Relaxed structures: amorphous SiO2/HfO2 with an oxide layer of 75% U and 25% Sr

Each slab has the added oxide between SiO2 below and HfO2 above. Learned potentials melted, quenched and relaxed it. DFT then relaxed only its middle, for up to 12 steps.

A slab (Hf24O116Si24Sr2U6), relaxed in r2SCAN:
172
Lattice="10.5 0 0 0 10.5 0 0 0 30" pbc="T T F"
O 1.002 2.716 5.213
O 2.278 7.878 5.235
O 2.104 0.169 5.276
O 9.487 4.816 5.33
O 1.642 5.239 5.342
O 3.65 2.209 5.478
O 10.461 9.365 5.537
Si 2.14 1.703 5.828
Si 0.465 4.179 5.755
Si 1.547 9.244 5.817
O 4.192 6.049 5.92
Si 2.596 6.413 5.94
O 9.032 7.354 5.921
O 7.857 9.764 5.884
O 6.905 5.936 5.978
O 5.622 3.816 6.077
O 6.033 1.217 6.25
Si 8.516 5.862 6.191
Si 9.152 8.893 6.349
Si 4.952 2.414 6.426
Si 5.515 5.344 6.593
Si 6.982 0.121 6.952
O 0.287 3.91 7.345
O 1.738 9.137 7.42
O 2.01 1.713 7.464
O 2.138 6.531 7.495
O 8.753 5.523 7.755
O 6.092 9.52 7.782
O 8.085 0.843 7.935
O 4.447 2.524 7.976
O 9.304 9.105 7.984
O 5.449 5.414 8.229
O 3.814 0.083 8.344
Si 2.284 7.912 8.317
Si 9.769 4.477 8.445
Si 3.244 1.565 8.506
O 3.886 8.082 8.566
Si 4.805 9.402 8.753
Si 8.803 10.301 9.016
O 0.287 5.337 9.418
O 8.973 3.47 9.46
O 1.526 7.949 9.696
O 10.131 0.276 9.817
Si 5.426 5.153 9.834
O 2.998 1.946 10.022
O 7.709 10.026 10.244
O 5.095 9.604 10.318
O 4.287 4.144 10.391
O 6.806 4.551 10.384
O 5.115 6.56 10.573
Si 8.257 4.049 10.842
Si 4.065 2.669 11.012
Si 0.214 5.364 11.035
O 5.441 1.822 11.152
O 9.113 5.347 11.322
Si 1.63 7.977 11.294
Si 0.16 0.22 11.355
O 1.151 1.423 11.643
O 0.954 4.019 11.554
O 0.908 9.34 11.746
O 0.836 6.661 11.758
O 3.167 7.926 11.811
U 6.266 10.395 11.784
Si 4.652 7.283 11.928
O 8.304 3.061 12.132
O 9.391 0.421 12.342
Si 1.544 2.786 12.406
O 3.207 2.778 12.423
O 5.8 8.31 12.416
O 4.889 0.179 13.067
O 4.627 6.251 13.214
O 7.425 9.974 13.605
O 0.774 2.686 13.84
O 2.205 5.089 13.751
Si 8.946 10.476 13.833
O 9.924 5.018 13.907
U 9.187 3.285 14.147
Si 3.708 5.374 14.207
O 6.439 2.046 14.332
O 9.897 9.345 14.415
O 9.035 1.307 14.806
O 4.491 4.078 14.767
U 4.779 1.694 14.902
Sr 6.125 8.145 14.92
O 0.695 7.132 15.085
O 3.047 1.2 15.165
O 7.614 4.141 15.225
O 8.187 6.828 15.509
U 1.073 5.382 15.587
O 3.416 6.179 15.652
O 10.019 3.805 16.061
Hf 9.651 8.338 16.082
O 5.441 10.439 16.056
O 2.094 3.977 16.314
O 7.913 9.191 16.54
Sr 1.14 1.437 16.59
O 5.97 5.869 16.655
U 7.976 5.358 16.837
O 4.773 2.755 16.93
Hf 4.343 4.702 16.879
O 0.029 9.68 17.249
O 10.023 6.468 17.276
Hf 6.569 10.125 17.671
O 8.441 3.856 18.217
O 2.858 1.404 18.613
O 3.387 4.426 18.644
O 6.016 8.547 18.612
O 5.889 4.275 18.805
O 7.827 6.289 18.769
O 5.835 1.143 18.896
O 0.253 1.301 18.991
O 0.704 4.713 19.045
O 8.156 0.059 19.126
Hf 4.378 2.585 19.062
O 0.886 8.062 19.113
Hf 10.067 9.783 19.202
Hf 10.055 6.51 19.382
Hf 10.018 3.098 19.485
O 8.941 8.193 19.996
U 7.174 4.531 20.237
Hf 6.941 8.063 20.291
Hf 2.039 1.079 20.455
Hf 7.019 1.071 20.526
O 8.377 2.57 20.475
Hf 2.274 4.737 20.456
O 3.283 6.459 20.467
O 3.12 9.879 20.518
O 9.026 5.045 20.581
Hf 2.243 8.112 20.623
O 3.218 2.843 20.727
O 5.878 2.81 20.934
O 0.713 2.905 21.037
O 6.181 6.335 20.955
O 0.781 6.363 21.045
O 0.583 9.995 20.955
O 6.217 9.785 21.058
O 1.937 1.103 22.663
O 7.184 1.099 22.651
O 1.941 4.601 22.669
O 7.187 4.606 22.653
O 1.938 8.096 22.663
O 7.186 8.098 22.657
O 4.658 1.092 22.851
O 9.913 1.102 22.852
O 4.663 4.595 22.86
O 9.914 4.598 22.857
O 4.661 8.092 22.857
O 9.912 8.1 22.851
Hf 5.774 2.844 23.135
Hf 0.532 6.349 23.148
Hf 5.78 6.345 23.145
Hf 0.529 9.849 23.142
Hf 5.775 9.844 23.14
Hf 0.531 2.85 23.151
Hf 3.193 1.091 24.248
Hf 8.441 1.098 24.236
Hf 8.441 4.598 24.24
Hf 3.193 8.09 24.248
Hf 8.444 8.099 24.239
Hf 3.196 4.592 24.253
O 1.901 2.843 24.626
O 7.149 2.851 24.602
O 7.151 6.35 24.619
O 1.901 6.351 24.625
O 1.902 9.848 24.614
O 7.149 9.854 24.609
O 4.345 2.838 24.67
O 9.589 2.847 24.672
O 4.345 6.34 24.675
O 9.591 6.351 24.666
O 4.344 9.841 24.673
O 9.591 9.849 24.665

A slab (Hf24O116Si24Sr2U6), relaxed in r2SCAN:
172
Lattice="10.5 0 0 0 10.5 0 0 0 30" pbc="T T F"
O 3.56 4.599 5.094
O 1.228 3.155 5.297
O 6.222 5.467 5.349
O 5.62 2.829 5.421
O 1.014 5.761 5.447
O 0.452 0.403 5.692
Si 5.069 4.354 5.741
Si 2.032 4.522 5.746
O 6.392 0.08 5.805
O 8.871 6.285 5.762
O 6.923 8.059 5.87
O 0.21 8.219 5.952
Si 7.275 6.494 6.104
Si 10.4 6.647 6.249
Si 0.953 1.858 6.258
Si 6.131 1.59 6.373
Si 10.399 9.663 6.625
Si 7.186 9.444 6.684
O 8.786 9.761 6.795
O 2.431 1.623 6.868
O 7.603 1.926 6.932
O 10.278 2.245 7.312
O 4.848 4.446 7.348
O 2.263 4.556 7.358
O 5.017 1.381 7.526
O 8.531 4.134 7.688
O 7.056 6.276 7.695
Si 8.781 2.547 7.82
O 0.083 6.417 7.859
Si 3.51 1.493 8.06
O 0.661 9.747 8.07
O 6.623 9.384 8.22
Si 3.548 4.322 8.317
Si 7.683 5.137 8.626
O 3.064 0.186 8.869
O 3.448 2.837 8.964
Si 1.893 9.552 9.093
O 2.553 8.053 9.252
O 8.737 2.161 9.389
O 3.497 5.515 9.441
O 6.551 4.212 9.501
Si 7.074 9.303 9.728
O 0.884 2.368 9.898
O 8.286 5.633 10.126
Si 2.908 6.8 10.231
O 6.181 8.174 10.388
O 1.148 9.791 10.488
O 7.983 10.102 10.657
U 9.999 2.885 10.888
Si 7.211 4.62 10.947
O 1.76 6.342 11.33
O 4.041 7.332 11.326
O 4.417 9.945 11.4
Si 5.122 8.483 11.578
O 8.219 3.553 11.699
Si 0.942 0.061 11.848
O 10.096 0.927 11.928
O 6.108 5.106 12.027
O 2.296 0.898 12.177
O 0.865 3.292 12.37
Si 3.72 0.302 12.604
O 3.512 5.054 12.785
Si 2.188 5.996 12.876
O 0.801 9.337 12.942
O 5.934 8.596 12.994
O 4.734 1.352 13.222
Sr 8.369 10.17 13.164
Si 5.044 5.06 13.267
O 2.506 7.366 13.722
O 1.072 5.295 13.798
O 3.345 9.697 13.804
Si 0.852 3.682 13.971
Si 1.926 8.841 13.994
O 5.319 3.861 14.32
O 5.264 6.316 14.281
O 7.414 1.629 14.372
O 9.8 3.34 14.382
O 9.974 0.511 14.947
O 1.865 2.969 14.975
O 7.831 4.986 14.977
U 5.156 8.376 15.032
U 5.529 1.861 15.142
O 1.388 9.098 15.45
O 5.79 10.281 15.495
U 8.959 2.275 15.891
O 6.842 7.693 15.962
Si 0.137 9.98 16.044
U 6.488 5.257 16.131
O 3.927 1.751 16.347
O 9.487 8.882 16.316
O 6.667 2.975 16.416
O 4.134 8.404 16.539
O 10.474 2.962 16.932
Hf 1.981 2.414 17
O 8.314 1.018 17.107
O 4.923 5.538 17.118
O 0.839 0.427 17.166
O 0.655 6.167 17.379
O 7.924 5.914 17.455
Hf 8.311 8.015 17.633
O 2.352 4.025 18.034
Sr 4.464 10.37 18.392
O 6.963 9.216 18.465
O 2.428 1.526 18.895
U 0.915 5.405 18.988
O 2.345 9.267 18.969
O 9.632 9.431 18.965
O 6.303 1.39 19.129
O 6.255 4.233 19.095
O 9.552 4.294 19.148
O 9.329 6.956 19.127
O 2.808 6.535 19.164
O 6.233 6.793 19.239
O 9.703 1.486 19.286
Hf 4.598 5.55 19.34
Hf 0.881 0.089 19.382
Hf 7.996 0.315 19.398
Hf 7.871 5.405 19.598
O 4.207 3.936 20.455
O 1.117 4 20.522
O 4.502 9.114 20.485
Hf 6.121 2.732 20.585
Hf 2.674 8.097 20.561
Hf 2.741 2.567 20.665
Hf 9.668 2.872 20.691
Hf 6.196 8.152 20.721
Hf 9.663 8.171 20.735
O 0.849 6.719 20.949
O 7.892 9.317 20.891
O 7.89 3.924 20.992
O 0.871 9.27 20.973
O 0.973 1.45 21.114
O 4.403 1.5 21.134
O 7.931 1.469 21.129
O 4.493 6.634 21.117
O 7.941 6.706 21.198
O 2.668 2.596 22.783
O 6.171 2.599 22.78
O 9.662 2.602 22.784
O 2.684 7.845 22.776
O 6.178 7.849 22.776
O 9.67 7.85 22.782
O 2.673 0.07 22.972
O 6.177 0.073 22.971
O 9.675 0.072 22.974
O 2.677 5.318 22.975
O 6.177 5.32 22.978
O 9.677 5.324 22.986
Hf 0.924 1.186 23.265
Hf 4.425 1.187 23.26
Hf 7.925 1.192 23.263
Hf 0.929 6.433 23.265
Hf 4.428 6.436 23.262
Hf 7.925 6.439 23.268
Hf 2.674 3.85 24.368
Hf 6.173 3.85 24.368
Hf 9.672 3.851 24.372
Hf 2.679 9.098 24.361
Hf 6.178 9.101 24.36
Hf 9.676 9.103 24.366
O 0.918 2.554 24.738
O 4.424 2.556 24.735
O 7.918 2.558 24.741
O 0.934 7.804 24.732
O 4.432 7.807 24.733
O 7.922 7.809 24.74
O 0.928 4.996 24.798
O 4.423 4.999 24.794
O 7.923 5.001 24.797
O 0.926 10.245 24.791
O 4.426 10.249 24.785
O 7.928 10.252 24.788

A slab (Hf24O116Si24Sr2U6), relaxed in r2SCAN:
172
Lattice="10.5 0 0 0 10.5 0 0 0 30" pbc="T T F"
O 8.038 7.598 5.164
O 1.297 8.131 5.25
O 9.515 9.741 5.187
O 1.598 0.231 5.414
O 1.614 5.299 5.367
O 8.597 4.931 5.55
O 6.602 9.758 5.643
O 2.584 2.646 5.664
Si 0.568 9.525 5.747
Si 8.099 9.102 5.794
O 4.185 0.449 6.125
Si 8.619 6.443 6.128
Si 1.216 6.733 6.09
Si 2.69 1.112 6.247
O 0.085 3.268 6.162
Si 1.607 3.85 6.172
O 10.165 6.702 6.53
Si 9.147 3.828 6.625
O 7.977 2.748 6.791
Si 5.559 10.349 6.783
O 2.138 6.81 7.425
O 8.351 9.051 7.406
O 0.426 9.484 7.373
O 6.371 1.012 7.53
O 7.773 6.522 7.501
O 2.039 4.202 7.69
O 2.243 1.185 7.816
O 9.152 0.88 7.991
Si 7.746 1.691 7.987
O 5.19 9.317 8.015
O 9.245 4.48 8.134
Si 9.56 9.828 8.161
Si 2.451 5.575 8.438
Si 8.066 5.465 8.681
O 4.051 5.562 8.683
O 6.657 4.666 8.761
Si 5.453 5.558 9.418
Si 2.405 1.488 9.45
O 7.298 2.049 9.531
O 5.911 7.144 9.542
Si 5.335 8.706 9.527
O 9.718 9.564 9.727
O 4.002 1.35 9.833
O 1.775 5.578 9.896
O 1.847 2.924 10.045
O 8.637 5.912 10.114
O 1.42 0.419 10.19
O 6.236 9.9 10.222
O 4.017 8.609 10.498
O 5.225 4.596 10.706
Si 10.454 0.079 10.787
U 5.899 1.348 10.898
Si 1.676 4.292 10.909
O 9.576 1.417 11.086
O 0.146 4.51 11.524
Si 9.461 5.69 11.491
O 10.171 7.087 11.835
O 2.941 4.295 11.98
O 7.546 2.971 12.128
Si 4.438 4.969 12.076
O 4.368 6.546 12.119
Si 4.002 8.12 12.086
O 10.46 9.751 12.162
O 7.444 0.579 12.403
Si 8.66 1.722 12.424
O 4.903 1.793 12.366
O 8.358 5.299 12.648
O 2.546 8.219 12.747
Si 9.9 8.364 12.802
O 5.237 8.872 12.837
O 8.315 8.395 13.058
Si 7.204 4.217 13.181
O 5.572 4.483 13.154
O 2.61 0.651 13.469
O 9.579 2.021 13.665
O 1.505 5.934 13.881
Si 1.796 7.465 14.041
O 0.322 8.287 14.144
U 6.829 9.47 14.136
Sr 10.386 4.333 14.448
U 3.631 1.535 14.674
O 7.558 3.956 14.704
O 5.388 0.244 14.783
O 8.256 10.263 15.026
O 1.895 2.743 15.095
Sr 0.188 0.445 15.221
O 2.671 7.917 15.326
O 6.887 7.923 15.597
O 4.574 2.569 15.991
O 2.623 0.291 16.14
O 7.424 2.018 16.67
U 6.636 3.604 16.757
O 5.736 5.266 16.755
O 0.241 4.734 16.891
O 2.916 4.804 17.043
U 1.832 3.404 17.242
O 8.145 5.167 17.201
Hf 7.075 6.876 17.223
U 2.701 8.936 17.158
O 4.599 8.869 17.237
O 0.782 8.746 17.287
O 0.483 1.952 17.405
O 8.756 7.309 18.337
Hf 9.739 5.225 18.604
O 3.106 7.602 18.833
O 3.254 2.809 18.873
O 6.088 3.132 18.92
O 8.792 3.303 18.912
O 6.135 7.213 18.984
O 8.903 10.466 19.031
O 3.551 10.418 19.051
O 0.874 10.426 19.225
O 6.077 10.438 19.237
O 0.784 3.773 19.336
Hf 10.095 8.709 19.29
Hf 10.039 1.674 19.374
Hf 4.816 1.585 19.531
O 0.493 6.718 19.479
Hf 4.837 8.769 19.494
O 8.626 5.316 20.406
Hf 7.412 3.483 20.517
Hf 2.293 3.298 20.631
Hf 2.173 7.074 20.564
Hf 7.56 10.42 20.624
Hf 7.345 6.872 20.661
O 8.617 8.577 20.721
Hf 2.23 10.423 20.687
O 8.599 1.716 20.862
O 2.661 5.206 20.869
O 0.854 1.736 21.044
O 3.439 8.728 21.011
O 3.469 1.604 21.058
O 6.1 1.753 21.108
O 6.204 5.181 21.129
O 0.837 8.715 21.068
O 6.109 8.67 21.131
O 1.983 3.449 22.76
O 7.235 3.449 22.764
O 1.986 6.949 22.757
O 7.237 6.948 22.762
O 1.986 10.449 22.758
O 7.236 10.449 22.762
O 4.706 3.447 22.954
O 9.956 3.45 22.955
O 4.71 6.948 22.953
O 9.957 6.95 22.954
O 4.708 10.449 22.954
O 9.957 10.449 22.95
Hf 0.572 1.7 23.241
Hf 5.823 1.699 23.247
Hf 0.571 5.2 23.241
Hf 5.822 5.197 23.245
Hf 0.573 8.699 23.239
Hf 5.824 8.698 23.244
Hf 3.235 3.446 24.345
Hf 8.486 3.448 24.348
Hf 3.236 6.948 24.341
Hf 8.487 6.949 24.347
Hf 3.236 10.447 24.344
Hf 8.489 10.447 24.345
O 1.94 1.701 24.716
O 7.192 1.701 24.721
O 1.939 5.203 24.715
O 7.19 5.2 24.72
O 1.941 8.702 24.714
O 7.191 8.701 24.719
O 4.383 1.698 24.771
O 9.634 1.697 24.768
O 4.381 5.197 24.767
O 9.633 5.199 24.769
O 4.383 8.697 24.767
O 9.634 8.699 24.767

A slab (Hf24O116Si24Sr2U6), relaxed in r2SCAN:
172
Lattice="10.5 0 0 0 10.5 0 0 0 30" pbc="T T F"
O 3.55 8.438 5.128
O 6.117 7.909 5.19
O 0.806 8.001 5.323
O 8.722 7.001 5.361
O 2.307 5.9 5.57
O 5.354 0.035 5.788
O 6.654 5.325 5.831
Si 2.321 7.546 5.75
Si 4.986 8.916 5.815
Si 7.18 6.887 5.921
O 6.625 2.439 6.192
Si 10.06 7.42 6.227
Si 6.469 0.862 6.712
O 7.717 10.283 6.656
O 0.992 3.598 6.764
Si 6.401 3.985 6.773
Si 1.484 5.181 6.818
O 0.138 6.085 6.988
O 4.889 4.062 7.343
O 9.618 8.591 7.279
O 7.299 7.582 7.406
O 2.421 7.739 7.365
O 4.834 8.659 7.421
Si 8.091 9.01 7.644
O 7.447 4.266 7.972
O 2.571 5.163 8.044
Si 1.266 2.675 8.098
O 0.709 1.144 8.211
Si 3.432 8.661 8.216
O 2.777 10.134 8.208
O 6.251 1.048 8.337
O 2.889 2.609 8.289
Si 3.678 4.028 8.41
O 7.768 9.47 9.144
Si 1.617 0.202 9.176
O 0.68 3.5 9.386
Si 7.481 4.909 9.447
Si 6.93 0.28 9.616
O 8.975 5.471 9.644
O 3.598 8.122 9.716
O 0.541 9.653 9.721
O 4.192 4.134 9.913
O 6.328 5.923 9.896
O 8.008 1.265 10.267
O 0.233 7.262 10.259
O 2.263 0.825 10.524
O 7.288 3.732 10.61
Si 9.811 6.113 10.836
O 5.901 10.357 10.777
Si 0.57 3.527 10.989
Si 0.531 8.678 10.98
Si 8.12 2.494 11.279
Si 3.386 7.878 11.314
O 9.726 2.712 11.368
O 0.309 5.035 11.545
U 5.179 4.985 11.512
O 3.44 6.335 11.702
O 1.955 8.559 11.746
O 1.829 2.967 11.804
Si 2.054 1.362 12.05
O 9.828 9.021 12.001
O 8.92 6.627 12.095
O 4.592 8.594 12.116
Si 5.871 9.557 12.196
O 7.235 8.715 12.432
O 4.658 3.536 12.599
O 0.744 0.818 12.825
O 7.699 2.261 12.798
Si 8.693 8.139 12.765
O 3.335 1.017 12.934
O 6.355 5.453 12.902
O 5.663 0.051 13.461
U 9.598 1.601 13.986
O 10.331 3.31 14.026
Si 4.243 0.47 14.149
Sr 0.055 5.756 14.171
O 9.075 7.818 14.297
O 8.866 10.432 14.325
Sr 6.073 3.523 14.541
O 3.579 9.655 14.86
O 4.478 1.651 15.252
O 4.621 5.517 15.301
O 8.138 2.567 15.471
O 0.666 9.016 15.69
O 10.196 1.269 16.115
U 9.505 8.81 16.312
O 9.896 6.468 16.456
O 2.595 7.275 16.557
O 3.183 3.704 16.721
O 7.818 8.258 16.904
U 3.381 9.008 16.858
O 2.23 0.512 17.148
U 4.065 5.507 17.06
Hf 3.743 1.819 17.181
O 0.374 4.016 17.187
O 4.703 10.302 17.16
U 8.903 2.224 17.283
O 5.058 7.513 17.265
O 7.646 0.716 17.502
O 5.71 4.29 17.533
Si 9.843 5.255 17.5
O 8.442 4.364 17.596
O 10.334 9.625 18.245
Hf 6.624 7.722 18.676
O 5.021 1.798 18.759
O 10.4 2.145 18.915
O 2.845 5.33 18.864
O 2.49 2.262 19.036
O 10.453 5.663 18.957
O 2.636 9.312 19.001
Hf 1.248 0.355 19.094
O 7.878 6.16 19.12
Hf 1.227 3.941 19.232
O 7.807 9.3 19.242
O 7.692 2.439 19.276
Hf 6.733 4.423 19.302
Hf 6.567 0.471 19.465
O 5.41 6.19 19.498
O 5.389 9.097 19.504
O 5.134 3.903 20.536
Hf 3.95 2.234 20.576
Hf 3.852 5.642 20.647
O 10.364 0.438 20.688
Hf 9.218 2.283 20.705
Hf 9.271 6.014 20.685
O 10.397 7.652 20.73
Hf 9.225 9.207 20.67
Hf 3.808 9.385 20.67
O 10.428 3.95 20.769
O 2.539 0.522 20.998
O 5.118 0.616 20.964
O 7.83 0.617 21.1
O 2.582 4.011 21.061
O 7.895 4.192 21.074
O 3.115 7.499 21.09
O 7.866 7.559 21.196
O 3.788 2.308 22.771
O 9.037 2.305 22.77
O 3.788 5.796 22.77
O 9.037 5.802 22.769
O 3.791 9.297 22.765
O 9.043 9.299 22.769
O 1.258 2.3 22.96
O 6.508 2.302 22.964
O 1.259 5.799 22.961
O 6.509 5.8 22.966
O 1.263 9.3 22.968
O 6.514 9.298 22.958
Hf 7.626 0.552 23.246
Hf 2.378 7.549 23.248
Hf 2.374 0.552 23.25
Hf 2.378 4.051 23.252
Hf 7.627 4.051 23.252
Hf 7.629 7.549 23.252
Hf 5.043 9.297 24.35
Hf 5.04 2.3 24.357
Hf 10.289 2.3 24.355
Hf 5.04 5.798 24.358
Hf 10.291 5.799 24.355
Hf 10.29 9.299 24.357
O 3.743 0.552 24.721
O 8.991 0.554 24.722
O 3.744 4.057 24.73
O 8.995 4.057 24.728
O 3.747 7.551 24.72
O 8.997 7.552 24.727
O 6.184 0.547 24.771
O 0.934 0.552 24.779
O 0.938 4.048 24.778
O 6.188 4.047 24.782
O 0.94 7.547 24.778
O 6.189 7.552 24.778

A slab (Hf24O116Si24Sr2U6), relaxed in r2SCAN:
172
Lattice="10.5 0 0 0 10.5 0 0 0 30" pbc="T T F"
O 10.174 3.996 5.16
O 0.719 6.55 5.228
O 10.313 9.225 5.321
O 7.575 3.194 5.462
O 2.319 4.42 5.538
O 6.128 1.006 5.638
O 9.475 1.37 5.551
O 4.923 3.544 5.813
Si 0.816 5 5.792
Si 9.132 2.937 5.868
Si 0.765 8.012 5.931
O 2.261 8.677 5.992
Si 6.217 2.586 6.139
O 4.152 6.164 6.081
Si 10.264 0.127 6.205
O 5.412 8.695 6.215
Si 3.755 4.588 6.311
O 3.888 0.28 6.391
O 1.303 0.606 6.421
Si 5.433 10.312 6.532
Si 2.505 10.096 6.794
Si 4.936 7.294 6.957
O 0.504 5.069 7.39
O 6.242 6.45 7.404
O 9.269 3.171 7.473
O 0.287 7.834 7.476
O 9.679 10.195 7.668
O 6.409 2.52 7.764
O 8.171 8.088 7.825
O 3.454 4.271 7.875
O 6.099 10.469 8.015
Si 9.619 8.668 8.226
Si 9.75 4.507 8.258
O 4.032 7.667 8.261
O 8.523 5.543 8.384
Si 7.463 6.754 8.397
O 2.544 9.824 8.386
Si 6.594 1.3 8.825
Si 3.189 8.614 9.26
O 2.155 2.893 9.438
Si 3.222 4.131 9.445
O 8.046 1.467 9.464
O 10.248 4.042 9.755
O 9.905 8.413 9.78
O 6.925 7.012 9.865
O 1.993 7.814 9.993
O 0.051 1.417 10.071
O 5.538 1.375 10.088
Si 0.781 2.852 10.24
O 4.559 3.731 10.241
O 2.641 5.388 10.263
O 4.249 9.045 10.417
Si 9.049 1.192 10.675
Si 4.923 2.444 11.147
Si 2.121 6.657 11.141
O 8.726 10.176 11.159
Si 9.457 8.717 11.282
Si 7.154 6.732 11.455
O 1.139 3.149 11.803
O 7.447 5.255 11.857
O 8.479 7.627 11.894
Si 4.545 8.383 11.872
O 3.572 2.003 11.995
O 9.064 1.955 12.107
O 0.901 6.322 12.104
O 5.857 7.49 12.078
O 6.116 2.805 12.18
O 3.259 7.38 12.174
O 0.099 9.106 12.379
Sr 9.472 4.506 12.678
Si 2.188 2.354 12.826
O 4.7 9.636 12.908
O 1.327 0.998 13.245
U 9.848 0.284 13.534
Si 6.243 3.231 13.737
O 7.955 10.13 13.741
O 2.374 3.295 14.095
Sr 1.62 7.636 14.118
O 5.023 4.182 14.176
O 6.012 1.709 14.441
O 7.575 3.852 14.393
U 5.927 10.23 14.533
O 9.559 1.551 14.948
O 5.919 8.4 15.033
O 10.254 9.266 15.04
O 3.161 6.026 15.13
O 3.893 10.412 15.444
U 3.575 4.292 15.677
O 7.742 6.562 15.921
O 9.684 3.992 16.16
O 3.928 2.435 16.296
Hf 7.679 4.643 16.345
O 6.933 10.282 16.432
O 0.351 6.948 16.633
O 2.065 8.984 16.555
Hf 7.048 8.145 16.802
O 0.751 0.617 16.945
O 1.961 4.294 16.864
Hf 9.604 2.047 16.975
U 3.069 0.578 17.058
O 7.618 2.608 17.117
O 5.766 4.699 17.109
U 0.194 8.963 17.055
Hf 0.255 5.118 17.548
O 8.745 8.627 17.867
O 4.933 0.207 17.951
Hf 6.727 1.158 18.194
O 8.763 5.32 18.181
O 5.793 7.865 18.221
O 8.79 0.751 18.398
O 0.034 3.01 18.452
O 2.75 1.736 18.551
O 3.625 5.612 18.913
O 3.055 9.414 18.939
Hf 5.405 4.687 19.098
O 5.49 2.583 19.169
O 0.343 9.304 19.159
O 0.642 5.685 19.437
Hf 5.03 9.13 19.575
O 6.878 10.097 19.691
Hf 8.819 9.574 19.93
O 6.888 5.503 20.022
Hf 8.822 5.735 20.165
Hf 0.203 2.421 20.312
Hf 3.64 2.224 20.359
Hf 2.438 5.5 20.418
O 1.892 3.499 20.471
O 1.783 0.857 20.701
O 9.205 7.678 20.685
U 1.91 9.401 20.655
O 1.735 7.55 20.85
O 4.374 0.408 20.853
O 9.75 0.585 20.88
O 9.611 3.982 20.892
O 4.306 4.115 20.878
O 4.385 7.839 20.875
O 3.1 2.336 22.509
O 8.351 2.338 22.514
O 3.092 5.822 22.512
O 8.342 5.822 22.514
O 3.099 9.326 22.511
O 8.351 9.326 22.512
O 0.375 2.328 22.704
O 5.626 2.331 22.706
O 0.368 5.824 22.708
O 5.618 5.83 22.713
O 0.375 9.322 22.7
O 5.621 9.327 22.707
Hf 4.51 0.58 22.995
Hf 9.761 0.575 22.994
Hf 4.505 4.079 22.999
Hf 9.751 4.075 23
Hf 4.505 7.577 22.999
Hf 9.756 7.573 22.996
Hf 1.842 2.327 24.092
Hf 7.093 2.33 24.096
Hf 1.837 5.822 24.096
Hf 7.088 5.828 24.099
Hf 1.841 9.323 24.091
Hf 7.091 9.327 24.093
O 0.694 0.573 24.519
O 3.133 0.579 24.46
O 5.944 0.579 24.522
O 8.384 0.58 24.46
O 0.687 4.074 24.526
O 3.128 4.076 24.47
O 5.937 4.079 24.528
O 8.378 4.079 24.475
O 0.69 7.576 24.524
O 3.129 7.575 24.467
O 5.94 7.582 24.529
O 8.381 7.575 24.465
